Relaxed point defects in AlTaO4 (C2/m)

Each is one defect in a periodic cell, named by the atoms that it adds and removes. Nearby atoms may have rearranged, and its site needn't be the most stable one. Unless it was free, the lattice is the bulk crystal's, which may come from another functional.

O in place of one Al atom (Al15O65Ta16, charge -5), loosely relaxed in r2SCAN:
96
Lattice="1.9632 7.5566 -6.1511 1.9632 -7.5566 -6.1511 -10.1684 0 -6.1535" pbc="T T T"
O -6.357 0.047 -16.127
Al -4 -1.79 -14.319
Al -3.999 1.824 -14.323
O -5.955 -1.921 -14.152
O -4.382 0.01 -14.212
O 0.196 0.009 -14.097
O -5.963 1.921 -14.125
Ta -6.378 -0.002 -14.001
Ta -6.385 -3.808 -13.909
Ta -6.387 3.797 -13.913
O -3.818 -1.961 -12.492
O 2.249 0.038 -12.478
O -3.814 1.953 -12.484
O -0.481 -1.907 -12.184
O -6.586 -0.011 -12.167
O -0.487 1.927 -12.182
O -6.563 -3.732 -12.111
O -6.555 3.788 -12.114
Ta -4.08 -5.98 -10.663
Ta -3.955 -1.944 -10.687
Ta -3.962 1.941 -10.683
Ta -4.093 5.989 -10.671
Ta 2.137 0.011 -10.649
O -4.397 -3.765 -10.46
O 1.618 -1.896 -10.484
O -4.461 -0.003 -10.507
O 1.596 1.914 -10.475
O -4.41 3.761 -10.456
Al -0.342 -1.882 -10.378
Al -6.398 -0.002 -10.352
Al -0.346 1.9 -10.376
Al -6.331 -3.778 -10.289
Al -6.332 3.775 -10.281
O -8.218 -3.759 -10.062
O 0.043 -3.751 -10.1
O -6.031 -1.888 -10.094
O -2.15 -1.88 -10.052
O -8.258 0 -10.141
O -0.005 0.005 -10.118
O -6.051 1.876 -10.094
O 0.04 3.777 -10.096
O -6.001 -5.52 -9.999
O -2.154 1.893 -10.049
O -8.219 3.708 -10.047
O -5.997 5.518 -9.975
O -2.185 -5.34 -9.945
O -2.191 5.346 -9.948
O -4.123 -5.83 -8.365
O -0.202 -5.648 -8.361
O 1.973 -3.794 -8.398
O -4.099 -1.87 -8.38
O -0.219 -1.882 -8.357
O -6.298 -0.001 -8.351
O 1.916 -0.002 -8.384
O -4.104 1.865 -8.384
O -0.221 1.897 -8.359
O 1.972 3.803 -8.397
O -0.198 5.67 -8.354
O -4.125 5.849 -8.36
O -6.304 -3.747 -8.283
O -6.333 3.693 -8.287
Al 0.132 0.008 -8.158
Al 0.15 -3.77 -8.123
O -7.871 -1.902 -8.075
Al -5.934 -1.871 -8.092
Al -5.94 1.843 -8.064
Al 0.149 3.787 -8.121
O -1.81 0.008 -8.001
Ta -2.325 -5.664 -7.885
O -1.779 -3.741 -7.882
O -1.781 3.757 -7.879
Ta -2.325 5.681 -7.888
Ta -2.312 -1.881 -7.797
Ta -8.489 -0.06 -7.775
O -7.94 1.838 -7.85
Ta -2.316 1.896 -7.798
O 0.336 -3.764 -6.306
O -5.798 -1.922 -6.312
O 0.22 0.012 -6.347
O -5.749 1.926 -6.298
O 0.342 3.777 -6.307
O -9.15 -0.382 -6.223
O -2.494 -1.847 -5.986
O -2.505 1.86 -5.989
O -7.094 0.011 -4.905
Ta 0.162 -3.767 -4.492
Ta 0.1 0.009 -4.527
Ta 0.163 3.776 -4.495
O -0.38 -1.887 -4.357
O -0.401 1.906 -4.376
Al -2.415 -1.899 -4.173
O -4.907 -0.001 -4.232
Al -2.411 1.914 -4.177
O -2.004 0.003 -3.973
O -0.068 0.05 -2.403
Al -1.83 0.014 -1.972

One interstitial F atom (Al16FO64Ta16, charge +1), loosely relaxed in r2SCAN:
97
Lattice="1.9632 7.5566 -6.1511 1.9632 -7.5566 -6.1511 -10.1684 0 -6.1535" pbc="T T T"
Al -4.35 0.003 -16.358
O -6.2 0.017 -16.146
O -4.301 0 -14.426
Al -3.935 -1.923 -14.237
Al -3.933 1.926 -14.237
O -5.897 -1.887 -14.105
O -5.894 1.89 -14.101
O 0.254 0 -14.036
Ta -6.41 -3.78 -13.927
Ta -6.36 0.001 -13.887
Ta -6.409 3.78 -13.926
O 2.709 -0.025 -12.549
O -3.809 -1.909 -12.44
O -3.81 1.912 -12.44
O -6.555 -3.778 -12.124
O -0.467 -1.902 -12.142
O -6.595 0.002 -12.099
O -0.469 1.901 -12.142
O -6.555 3.779 -12.124
Ta -3.931 -5.666 -10.638
Ta -3.961 -1.887 -10.638
O 1.656 -1.857 -10.559
Ta -3.963 1.889 -10.639
O 1.659 1.854 -10.573
Ta -3.931 5.667 -10.637
O -4.466 0.001 -10.47
Ta 2.179 -0.001 -10.547
O -4.457 -3.78 -10.446
O -4.459 3.783 -10.445
Al -6.398 -3.764 -10.311
Al -0.333 -1.893 -10.342
Al -6.417 -0.001 -10.282
Al -0.336 1.893 -10.343
Al -6.4 3.769 -10.312
O -6.021 -5.684 -10.067
O 0.059 -3.763 -10.124
O -6.046 -1.885 -10.078
O -2.155 -1.875 -10.058
O 0.081 0.001 -10.126
O -6.048 1.887 -10.076
O -2.157 1.877 -10.059
O 0.061 3.762 -10.126
O -6.023 5.689 -10.074
O -2.141 -5.654 -10.041
O -8.216 -3.77 -10.049
O -8.249 -0.004 -9.992
O -8.217 3.771 -10.049
O -2.14 5.654 -10.042
O 2.015 -0.001 -8.466
O -0.194 -5.667 -8.385
O -4.077 -5.626 -8.359
O 1.981 -3.753 -8.424
O -4.098 -1.871 -8.387
O -0.194 -1.88 -8.385
O -4.099 1.873 -8.388
O -0.193 1.881 -8.387
O 1.982 3.748 -8.425
O -4.077 5.628 -8.36
O -0.191 5.668 -8.389
O -6.304 -3.751 -8.328
O -6.323 0 -8.336
O -6.305 3.755 -8.33
Al 0.159 0.001 -8.154
Al 0.169 -3.768 -8.147
Al -5.932 -1.85 -8.095
Al -5.934 1.851 -8.096
Al 0.17 3.771 -8.147
O -1.77 -3.772 -7.991
O -1.777 0.001 -7.973
O -1.768 3.773 -7.992
O -7.936 -1.855 -7.922
O -7.941 1.854 -7.918
Ta -2.279 -5.649 -7.792
Ta -2.298 -1.885 -7.81
Ta -8.527 -0.004 -7.826
Ta -2.299 1.887 -7.811
Ta -2.278 5.65 -7.793
O 0.387 0 -6.375
O 0.334 -3.784 -6.337
O -5.766 -1.87 -6.288
O -9.92 -0.084 -6.309
O -5.762 1.877 -6.289
O 0.335 3.793 -6.338
O -2.457 -1.916 -6.011
O -2.462 1.916 -6.013
F -7.832 0.024 -5.916
Ta 0.146 0.002 -4.577
Ta 0.174 -3.771 -4.536
Ta 0.173 3.773 -4.537
O -0.343 -1.891 -4.389
O -0.347 1.896 -4.402
Al -2.295 -1.909 -4.215
Al -2.297 1.91 -4.215
O -6.305 0.001 -4.13
O -1.96 0.001 -4.048
O -0.066 0.032 -2.473
Al -1.827 0.001 -2.105

One interstitial F atom (Al16FO64Ta16, charge +3), loosely relaxed in r2SCAN:
97
Lattice="1.9632 7.5566 -6.1511 1.9632 -7.5566 -6.1511 -10.1684 0 -6.1535" pbc="T T T"
Al -4.44 0.033 -16.476
O -6.231 -0.029 -16.174
O -4.288 -0.017 -14.515
Al -3.912 1.883 -14.292
Al -3.906 -1.88 -14.202
Ta -6.344 3.776 -14.194
O -5.862 -1.907 -14.087
O 0.195 -0.009 -14.077
O -5.879 1.897 -14.109
Ta -6.433 -3.784 -13.892
Ta -6.386 -0.026 -13.928
O -3.728 -1.858 -12.423
O 2.295 -0.012 -12.434
O -3.83 1.979 -12.44
O -5.304 3.78 -12.303
O -6.585 -3.786 -12.102
O -0.474 -1.909 -12.101
O -6.513 0.038 -12.121
O -0.451 1.887 -12.096
O -6.623 3.776 -12.009
Ta -3.9 -5.653 -10.631
Ta -3.901 -1.917 -10.629
Ta 2.138 -0.016 -10.637
Ta -3.893 1.777 -10.591
Ta -3.896 5.768 -10.589
O -4.406 -3.785 -10.492
O -4.438 -0.014 -10.472
O 1.627 -1.896 -10.448
O 1.65 1.881 -10.439
Al -6.341 -3.785 -10.342
Al -0.315 -1.885 -10.291
Al -6.403 -0.045 -10.325
Al -0.297 1.852 -10.292
F -4.029 3.772 -10.19
O -6.003 -5.677 -10.106
O 0.041 -3.784 -10.075
O -6.003 -1.892 -10.108
O 0.067 -0.01 -10.067
O -2.119 1.78 -10.056
O -5.937 2.007 -10.104
Al -6.515 3.771 -10.079
O 0.054 3.774 -10.088
O -5.938 5.538 -10.105
O -2.119 5.762 -10.053
O -2.127 -5.688 -10.012
O -8.211 -3.786 -10.026
O -2.128 -1.879 -10.013
O -8.194 0.02 -10.022
O -8.261 3.771 -9.997
O -6.206 -3.785 -8.456
O -4.07 -5.701 -8.367
O 1.964 -3.785 -8.359
O -4.073 -1.866 -8.366
O -6.25 0.004 -8.364
O 2.001 -0.019 -8.367
O -4.057 1.852 -8.402
O 1.986 3.771 -8.364
O -4.058 5.694 -8.402
O -0.202 -5.672 -8.315
O -0.203 -1.897 -8.317
O -0.198 1.889 -8.325
O -6.248 3.773 -8.258
O -0.199 5.658 -8.322
Al 0.149 -3.784 -8.114
Al -5.879 -1.895 -8.144
Al 0.18 -0.016 -8.088
Al -5.869 1.868 -8.052
Al 0.159 3.773 -8.1
O -1.799 -3.784 -7.958
O -7.843 -1.907 -7.961
O -1.796 3.773 -7.99
O -1.767 -0.003 -7.925
O -7.824 1.895 -7.937
Ta -8.348 0.011 -7.776
Ta -2.271 -5.676 -7.745
Ta -2.272 -1.891 -7.746
Ta -2.26 1.88 -7.742
Ta -2.26 5.666 -7.739
O 0.292 -3.782 -6.306
O -5.796 -1.997 -6.29
O 0.335 0.001 -6.283
O -5.691 1.847 -6.273
O 0.315 3.772 -6.292
O -8.474 -0.051 -5.969
O -2.416 -1.901 -5.944
O -2.437 1.898 -5.949
Ta 0.106 -3.783 -4.525
Ta 0.174 0.003 -4.485
Ta 0.119 3.772 -4.492
O -0.312 -1.892 -4.286
O -6.397 0.003 -4.32
O -0.338 1.884 -4.297
Al -2.258 -1.866 -4.141
Al -2.279 1.872 -4.14
O -1.898 -0.002 -3.917
O 0.037 0.009 -2.214
Al -1.783 0.005 -1.935

One interstitial F atom (Al16FO64Ta16, atomic moments summing to 0.8 μB), loosely relaxed in r2SCAN:
97
Lattice="1.9632 7.5566 -6.1511 1.9632 -7.5566 -6.1511 -10.1684 0 -6.1535" pbc="T T T"
Al -4.378 0.012 -16.374
O -6.201 0.018 -16.271
O -4.31 -0.006 -14.46
Al -3.951 -1.917 -14.255
O 0.153 0.028 -14.151
Al -3.932 1.908 -14.245
O -5.901 -1.9 -14.118
O -5.89 1.888 -14.113
Ta -6.402 -3.825 -13.925
Ta -6.388 -0.01 -13.91
Ta -6.399 3.777 -13.928
O -7.748 6.182 -13.199
O -3.788 -1.903 -12.455
O 2.217 0.067 -12.478
O -3.794 1.887 -12.44
O -6.538 -3.794 -12.117
O -0.461 -1.852 -12.131
O -6.582 -0.008 -12.11
O -0.471 1.916 -12.126
O -6.526 3.759 -12.124
Ta -3.925 -1.891 -10.651
Ta 2.151 0.031 -10.672
Ta -3.934 -5.665 -10.649
Ta -3.951 1.886 -10.638
Ta -3.927 5.659 -10.635
O -4.423 -3.779 -10.46
O 1.639 -1.852 -10.467
O -4.441 -0.005 -10.471
O 1.642 1.914 -10.476
O -4.454 3.777 -10.453
Al -6.379 -3.775 -10.303
Al -0.311 -1.851 -10.322
Al -6.388 -0.026 -10.295
Al -0.321 1.914 -10.319
Al -6.4 3.767 -10.315
O -6.011 -5.671 -10.064
O -2.149 -5.631 -10.052
O 0.046 -3.736 -10.1
O -5.995 -1.899 -10.096
O 0.058 0.032 -10.091
O -6.043 1.871 -10.09
O 0.051 3.803 -10.097
O -6.025 5.682 -10.101
O -8.203 -3.749 -10.041
O -2.13 -1.854 -10.049
O -8.249 -0.096 -9.977
O -2.151 1.907 -10.046
O -8.214 3.771 -10.05
O -2.138 5.669 -10.038
O -4.079 -5.658 -8.375
O -0.235 -5.626 -8.367
O 1.979 -3.779 -8.396
O -4.054 -1.875 -8.39
O 2.009 0.026 -8.409
O -4.098 1.882 -8.39
O 1.987 3.721 -8.412
O -4.087 5.649 -8.376
O -0.2 5.71 -8.359
O -6.241 -3.801 -8.336
O -0.194 -1.857 -8.344
O -6.279 -0.012 -8.345
O -0.206 1.917 -8.348
O -6.291 3.758 -8.345
Al 0.165 -3.753 -8.122
Al -5.845 -1.899 -8.094
Al 0.178 0.039 -8.132
Al -5.944 1.85 -8.106
Al 0.175 3.808 -8.12
O -1.788 -3.746 -7.971
O -7.686 -1.934 -7.967
O -1.774 0.034 -7.961
O -1.78 3.806 -7.975
Ta -8.447 -0.13 -7.887
O -7.9 1.843 -7.934
Ta -2.29 -5.636 -7.779
Ta -2.263 -1.857 -7.779
Ta -2.299 1.92 -7.795
Ta -2.288 5.693 -7.783
O 0.311 -3.742 -6.306
O -5.697 -1.878 -6.281
O 0.34 0.021 -6.318
O -5.756 1.874 -6.299
O 0.319 3.827 -6.317
O -2.418 -1.866 -5.975
O -2.468 1.933 -5.994
F -8.198 0.235 -5.908
Ta 0.172 -3.755 -4.498
Ta 0.118 0.041 -4.523
Ta 0.169 3.817 -4.516
O -0.358 1.935 -4.401
O -0.332 -1.855 -4.283
Al -2.288 -1.874 -4.166
O -6.369 -0.007 -4.249
Al -2.301 1.942 -4.19
O -1.933 0.032 -3.987
O -0.044 0.325 -2.323
Al -1.827 0.055 -1.986

One interstitial F atom (Al16FO64Ta16, charge +2, atomic moments summing to 0.9 μB), loosely relaxed in r2SCAN:
97
Lattice="1.9632 7.5566 -6.1511 1.9632 -7.5566 -6.1511 -10.1684 0 -6.1535" pbc="T T T"
Al -4.352 0.034 -16.354
O -6.165 0.109 -16.124
O -4.272 0.022 -14.425
Al -3.911 -1.899 -14.253
O 0.204 -0.003 -14.174
Al -3.905 1.949 -14.245
O -5.882 -1.862 -14.117
O -5.865 1.915 -14.078
Ta -6.387 -3.747 -13.93
Ta -6.316 0.029 -13.878
Ta -6.385 3.793 -13.926
O 2.186 -0.056 -12.575
O -3.781 -1.892 -12.456
O -3.763 1.94 -12.45
O -0.421 -1.871 -12.151
O -0.429 1.853 -12.151
O -6.537 -3.759 -12.129
O -6.568 0.02 -12.097
O -6.548 3.812 -12.127
Ta -3.921 -5.637 -10.662
Ta -3.924 -1.872 -10.655
Ta -3.919 1.914 -10.651
Ta -3.923 5.679 -10.662
O -4.436 -3.759 -10.465
O -4.425 0.022 -10.486
O 1.708 1.836 -10.544
O -4.444 3.803 -10.466
O 1.622 -1.893 -10.431
Ta 2.183 -0.041 -10.435
Al -6.378 -3.749 -10.319
Al -0.32 -1.897 -10.338
Al -6.342 0.022 -10.31
Al -0.304 1.872 -10.348
Al -6.383 3.794 -10.321
O -6.007 -5.651 -10.077
O -2.129 -5.663 -10.068
O 0.062 -3.78 -10.114
O -6.017 -1.862 -10.083
O -2.128 -1.88 -10.064
O 0.077 -0.001 -10.083
O -6.018 1.905 -10.084
O -2.121 1.888 -10.061
O 0.089 3.743 -10.126
O -6.022 5.708 -10.085
O -2.13 5.659 -10.073
O -8.193 -3.748 -10.038
O -8.213 0.014 -10.004
O -8.202 3.782 -10.043
O -0.182 -5.687 -8.384
O -4.063 -5.645 -8.398
O 1.999 -3.78 -8.405
O -4.064 -1.868 -8.402
O -0.189 -1.891 -8.359
O -6.27 0.021 -8.357
O 2.03 -0.015 -8.42
O -4.062 1.906 -8.404
O -0.17 1.882 -8.362
O 2.001 3.759 -8.408
O -4.064 5.675 -8.397
O -0.177 5.677 -8.413
O -6.271 -3.739 -8.336
O -6.274 3.79 -8.343
Al 0.182 -3.777 -8.134
Al -5.872 -1.875 -8.114
Al 0.152 -0.006 -8.14
Al -5.873 1.921 -8.115
Al 0.189 3.769 -8.134
O -1.758 -3.787 -7.994
Ta -8.344 0.025 -7.968
O -1.766 0 -7.961
O -1.748 3.785 -8.003
O -7.876 -1.836 -7.905
O -7.866 1.886 -7.917
Ta -2.274 -5.661 -7.805
Ta -2.27 -1.895 -7.808
Ta -2.266 1.896 -7.815
Ta -2.273 5.659 -7.807
O 0.344 -3.792 -6.324
O -5.749 -1.856 -6.313
O 0.39 -0.009 -6.35
O -5.746 1.904 -6.314
O 0.329 3.821 -6.317
O -2.417 -1.93 -6.008
F -8.487 0.058 -5.952
O -2.419 1.925 -6.015
O 1.217 6.693 -5.986
Ta 0.154 -0.012 -4.576
Ta 0.197 -3.792 -4.523
Ta 0.182 3.761 -4.513
O -0.312 1.877 -4.358
O -0.308 -1.891 -4.343
O -6.408 0.022 -4.33
Al -2.282 -1.952 -4.222
Al -2.289 1.935 -4.228
O -1.899 0 -4.058
Al -1.854 0.002 -2.202
O 0.002 0.029 -2.235

One interstitial F atom (Al32FO128Ta32, charge -1), loosely relaxed in r2SCAN:
193
Lattice="12.1316 7.5566 0.0024 -12.1316 7.5566 -0.0024 8.2052 0 12.3046" pbc="T T T"
O 1.644 3.779 0.179
O -4.417 5.644 0.176
O 7.726 5.662 0.162
O -10.466 7.554 0.164
O 1.665 7.56 0.166
O -4.405 9.452 0.16
O 7.715 9.47 0.179
O 1.668 11.335 0.165
Ta -1.814 3.778 1.647
Ta -7.883 5.667 1.643
Ta 4.252 5.668 1.631
Ta -1.813 7.554 1.642
Ta 10.319 7.559 1.644
Ta -7.879 9.446 1.629
Ta 4.249 9.446 1.645
Ta -1.82 11.335 1.632
O 3.757 3.778 1.83
O -2.317 5.666 1.838
O 9.817 5.67 1.831
O -8.377 7.557 1.831
O 3.755 7.557 1.834
O -2.315 9.443 1.829
O 9.814 9.448 1.84
O 3.751 11.335 1.844
Al 1.802 3.778 1.984
Al -4.27 5.664 1.982
Al 7.864 5.67 1.967
Al -10.333 7.562 1.971
Al 1.799 7.552 1.973
Al -4.268 9.443 1.965
Al 7.861 9.449 1.985
Al 1.796 11.335 1.976
O 2.172 1.892 2.201
O -3.899 3.778 2.216
O 2.172 5.664 2.201
O 6.043 5.67 2.242
O -0.022 7.545 2.24
O -3.901 7.553 2.203
O 8.23 7.56 2.206
O 12.109 7.568 2.243
O -6.089 9.443 2.239
O 2.166 9.445 2.199
O -3.904 11.335 2.197
O -0.027 11.335 2.229
O 2.166 13.225 2.199
O -0.023 3.778 2.251
O -6.093 5.664 2.254
O 6.039 9.449 2.256
O 4.11 1.887 3.907
O -1.958 3.778 3.916
O 4.11 5.669 3.907
O 7.979 5.668 3.947
O -1.96 7.55 3.907
O 1.91 7.552 3.934
O 10.172 7.563 3.909
O 14.042 7.561 3.936
O -4.152 9.445 3.944
O 4.098 9.444 3.924
O -1.97 11.335 3.892
O 1.904 11.335 3.945
O 4.098 13.226 3.924
O 1.921 3.778 3.952
O -4.154 5.666 3.956
O 7.978 9.447 3.959
Al 2.288 1.887 4.181
Al 8.344 3.778 4.171
Al 2.288 5.669 4.181
Al -3.782 7.555 4.178
Al 8.35 7.558 4.18
Al 2.269 9.439 4.168
Al 8.349 11.335 4.188
Al 2.269 13.231 4.168
O 0.335 1.892 4.319
O 6.393 3.778 4.316
O 0.336 5.665 4.319
O -5.736 7.555 4.318
O 6.396 7.558 4.321
O 0.305 9.446 4.286
O 6.394 11.335 4.338
O 0.304 13.224 4.286
Ta 5.9 1.887 4.515
Ta -0.164 3.778 4.518
Ta 5.9 5.669 4.515
Ta -0.166 7.556 4.515
Ta 11.965 7.557 4.517
Ta 5.891 9.446 4.527
Ta -0.181 11.335 4.508
Ta 5.891 13.224 4.527
O 2.439 1.874 5.986
O 8.488 3.778 5.98
O 2.439 5.681 5.987
O -3.629 7.559 5.987
O 8.503 7.554 5.989
O 2.328 9.374 5.96
O 8.501 11.335 5.996
O 2.325 13.296 5.959
O 5.761 1.889 6.319
O -0.3 3.779 6.322
O 5.761 5.669 6.319
O -0.304 7.551 6.314
O 11.825 7.564 6.316
O 5.769 9.422 6.329
O -0.367 11.335 6.302
O 5.767 13.248 6.329
F 3.616 11.338 7.167
Ta 2.299 1.845 7.795
Ta 8.337 3.778 7.787
Ta 2.298 5.71 7.795
Ta -3.755 7.556 7.796
Ta 8.377 7.557 7.799
Ta 2.369 9.575 7.756
Ta 8.368 11.335 7.803
Ta 2.37 13.092 7.755
O 7.862 1.888 7.982
O 1.816 3.778 7.979
O 7.862 5.669 7.982
O 13.967 7.508 7.986
O 1.835 7.604 7.984
O 7.871 9.445 7.987
O 7.871 13.225 7.987
Al 5.909 1.881 8.135
Al -0.125 3.778 8.131
Al 5.909 5.676 8.135
Al 12.018 7.527 8.128
Al -0.114 7.586 8.126
Al 5.903 9.434 8.14
Al -0.229 11.335 8.127
O 1.573 11.334 8.093
Al 5.903 13.236 8.14
O 4.093 1.872 8.411
O 6.27 3.778 8.351
O 10.115 3.778 8.41
O 0.231 5.682 8.357
O 4.093 5.684 8.411
O 12.333 5.676 8.357
O 6.302 7.549 8.367
O -5.83 7.564 8.365
O -1.961 7.555 8.397
O 10.171 7.558 8.4
O 0.201 9.436 8.355
O 12.363 9.431 8.36
O 6.288 11.335 8.363
O 10.168 11.335 8.399
O 4.116 9.248 8.466
O 4.116 13.425 8.467
O 6.036 1.893 10.109
O 8.204 3.778 10.061
O 12.045 3.778 10.132
O 14.288 5.616 10.06
O 2.158 5.675 10.071
O 6.036 5.663 10.109
O -3.901 7.556 10.06
O -0.029 7.561 10.114
O 8.23 7.557 10.063
O 12.103 7.552 10.117
O 6.046 9.444 10.115
O 14.289 9.438 10.074
O 2.156 9.496 10.058
O 8.228 11.335 10.065
O 12.108 11.335 10.104
O 6.046 13.226 10.115
Al 6.393 3.778 10.333
Al 0.339 5.674 10.328
Al 12.465 5.655 10.311
Al 6.408 7.555 10.339
Al 18.539 7.559 10.341
Al 12.471 9.439 10.33
Al 0.333 9.458 10.309
Al 6.399 11.335 10.324
O 4.448 11.335 10.442
O 4.452 3.778 10.477
O -1.609 5.665 10.473
O 10.498 5.667 10.479
O 4.468 7.544 10.537
O 16.6 7.569 10.54
O -1.634 9.446 10.477
O 10.523 9.448 10.475
Ta 9.996 3.778 10.678
Ta 3.947 5.668 10.674
Ta 16.077 5.674 10.653
Ta -2.108 7.557 10.661
Ta 10.024 7.555 10.664
Ta 3.945 9.439 10.65
Ta 16.079 9.445 10.676
Ta 10.022 11.335 10.664
O 6.538 3.778 12.148
O 0.476 5.662 12.144
O 12.603 5.669 12.135
O 6.567 7.547 12.148
O 0.471 9.444 12.132
O 12.608 9.45 12.147
O 6.535 11.335 12.135
O 18.699 7.565 12.151

One interstitial Cu atom (Al16CuO64Ta16, charge +3), loosely relaxed in r2SCAN:
97
Lattice="1.9632 7.5566 -6.1511 1.9632 -7.5566 -6.1511 -10.1684 0 -6.1535" pbc="T T T"
Al -4.432 -0.019 -16.497
O -6.248 -0.001 -16.228
O -4.32 -0.005 -14.525
Al -3.951 -1.896 -14.312
Al -3.978 1.871 -14.296
O -5.909 1.89 -14.155
O -5.888 -1.894 -14.146
O 0.185 -0.055 -14.088
Ta -6.35 -3.785 -13.929
Ta -6.386 -0.011 -13.947
Ta -6.408 3.771 -13.946
O -3.791 -1.902 -12.499
O 2.264 0.004 -12.459
O -3.774 1.894 -12.492
O -0.449 1.955 -12.167
O -6.561 3.77 -12.156
O -6.494 -3.786 -12.13
O -0.51 -1.926 -12.142
O -6.531 -0.004 -12.15
Ta -3.985 -5.68 -10.718
Ta -3.985 -1.892 -10.718
Ta 2.142 -0.012 -10.651
Ta -3.946 1.88 -10.694
Ta -3.948 5.662 -10.693
O 1.614 -1.897 -10.469
O -4.43 -0.008 -10.499
O 1.589 1.896 -10.466
O -4.426 3.771 -10.497
O -4.412 -3.786 -10.447
O -0.106 3.769 -10.36
Al -6.365 -3.786 -10.33
Al -0.314 -1.919 -10.346
Al -6.396 0.005 -10.346
Al -0.331 1.768 -10.265
Al -6.381 3.77 -10.342
O -6.012 -5.673 -10.131
O -8.184 -3.786 -10.098
O 0.02 -3.786 -10.055
O -6.012 -1.898 -10.132
O -8.211 -0.014 -10.076
O 0.018 -0.035 -10.087
O -2.145 1.845 -10.061
O -6.012 1.883 -10.124
O -6.012 5.659 -10.125
O -2.145 5.7 -10.061
O -2.161 -5.655 -10.024
O -2.161 -1.918 -10.023
O -8.193 3.772 -10.042
O 1.938 3.772 -8.472
O -4.109 -5.764 -8.407
O -6.288 -3.785 -8.366
O 2.007 -3.784 -8.374
O -4.11 -1.807 -8.407
O -6.283 -0.01 -8.375
O 1.984 -0.018 -8.414
O -4.088 1.896 -8.409
O -0.191 1.92 -8.37
O -6.263 3.771 -8.365
O -4.089 5.645 -8.41
O -0.191 5.62 -8.37
O -0.251 -5.64 -8.348
O -0.251 -1.929 -8.348
Al -5.914 1.882 -8.161
Al 0.23 -3.785 -8.122
Al -5.941 -1.886 -8.145
Al 0.205 -0.005 -8.093
Ta -2.314 -5.81 -7.976
O -7.872 -1.905 -8.004
Ta -2.316 -1.762 -7.975
O -7.851 1.88 -7.995
O -1.747 3.771 -7.983
Al 0.185 3.772 -7.976
O -1.779 0.039 -7.938
O -2.051 -3.786 -7.833
Ta -8.348 -0.002 -7.795
Ta -2.323 1.929 -7.793
Ta -2.326 5.613 -7.794
O 0.21 -3.786 -6.318
O -5.739 -1.908 -6.341
O 0.299 -0.017 -6.306
O -5.754 1.888 -6.348
O 0.361 3.771 -6.244
Cu -2.335 -3.786 -6.003
O -2.415 -1.97 -6.015
O -8.495 -0.011 -5.998
O -2.47 1.91 -5.991
Ta 0.225 -3.786 -4.484
Ta 0.177 -0.002 -4.498
Ta 0.192 3.77 -4.443
O -0.375 -1.913 -4.317
O -6.395 -0.006 -4.348
O -0.347 1.883 -4.315
Al -2.276 1.907 -4.194
Al -2.297 -1.783 -4.115
O -1.944 0.021 -3.932
O 0.022 -0.001 -2.262
Al -1.758 -0.011 -1.945

One interstitial Cu atom (Al16CuO64Ta16, charge -1), loosely relaxed in r2SCAN:
97
Lattice="1.9632 7.5566 -6.1511 1.9632 -7.5566 -6.1511 -10.1684 0 -6.1535" pbc="T T T"
Al -4.365 -0.06 -16.493
O -6.222 -0.02 -16.22
O -4.304 -0.024 -14.522
Al -3.928 -1.918 -14.308
Al -3.959 1.861 -14.308
O -5.923 1.883 -14.196
O -5.905 -1.903 -14.136
O 0.191 0.032 -13.986
Ta -6.394 3.769 -13.958
Ta -6.396 -3.787 -13.934
Ta -6.367 -0.011 -13.948
O -3.784 -1.89 -12.486
O -3.94 1.772 -12.515
O 2.33 0.011 -12.448
O -6.611 3.768 -12.166
O -6.545 -3.787 -12.132
O -0.48 -1.913 -12.136
O -6.526 -0.009 -12.149
O -0.572 2.053 -12.107
Cu -2.047 3.749 -11.643
Ta -3.935 -5.719 -10.679
Ta -3.934 -1.861 -10.679
Ta -3.857 2.025 -10.716
Ta -3.847 5.503 -10.719
Ta 2.156 -0.011 -10.646
O -4.428 -3.787 -10.474
O 1.631 -1.894 -10.481
O -4.393 0.006 -10.468
O 1.614 1.881 -10.489
O -4.649 3.766 -10.419
Al -6.359 -3.788 -10.331
Al -0.33 -1.888 -10.331
Al -6.329 0.037 -10.341
Al -0.321 1.841 -10.285
Al -6.456 3.77 -10.346
O -6.004 -5.69 -10.111
O -8.208 -3.788 -10.086
O 0.041 -3.784 -10.101
O -6.006 -1.887 -10.11
O -8.185 0.003 -10.07
O 0.067 -0.02 -10.096
O -6.037 1.881 -10.108
O -8.244 3.769 -10.05
O 0.034 3.777 -10.064
O -6.036 5.655 -10.109
O -2.143 -5.692 -10.022
O -2.143 -1.875 -10.026
O -2.096 1.632 -9.943
O -2.093 5.911 -9.943
O -4.089 -5.677 -8.369
O -6.277 -3.788 -8.363
O 1.974 -3.785 -8.394
O -4.088 -1.895 -8.368
O -6.268 0.004 -8.37
O 2.002 -0.017 -8.402
O -4.071 1.944 -8.406
O 1.981 3.771 -8.416
O -4.07 5.593 -8.408
O -0.199 -5.668 -8.343
O -0.197 -1.898 -8.347
O -0.177 1.868 -8.32
O -6.312 3.769 -8.33
O -0.178 5.681 -8.314
Al -5.921 -1.88 -8.156
Al -5.893 1.899 -8.155
Al 0.163 -3.783 -8.126
Al 0.182 -0.023 -8.099
Al 0.164 3.773 -8.117
O -1.777 -3.782 -8.005
O -7.887 -1.902 -8.045
O -7.867 1.885 -7.982
O -1.777 3.772 -8.005
Ta -2.302 -5.662 -7.789
Ta -2.3 -1.901 -7.788
Ta -8.33 -0.007 -7.795
O -1.765 -0.039 -7.847
Ta -2.288 1.875 -7.805
Ta -2.288 5.671 -7.806
O -5.902 -1.794 -6.365
O 0.292 -3.78 -6.314
O 0.364 -0.02 -6.297
O -5.746 1.872 -6.334
O 0.313 3.771 -6.314
O -2.51 -2.033 -5.957
O -8.49 -0.013 -5.997
O -2.443 1.895 -5.984
Ta 0.163 -3.783 -4.505
Ta 0.194 -0.001 -4.494
Ta 0.142 3.772 -4.512
O -0.345 -1.89 -4.329
O -6.352 -0.026 -4.32
O -0.334 1.882 -4.328
Al -2.294 1.877 -4.179
Al -2.281 -1.851 -4.134
O -1.896 0.009 -3.937
O 0.04 0.006 -2.25
Al -1.78 0.013 -1.947
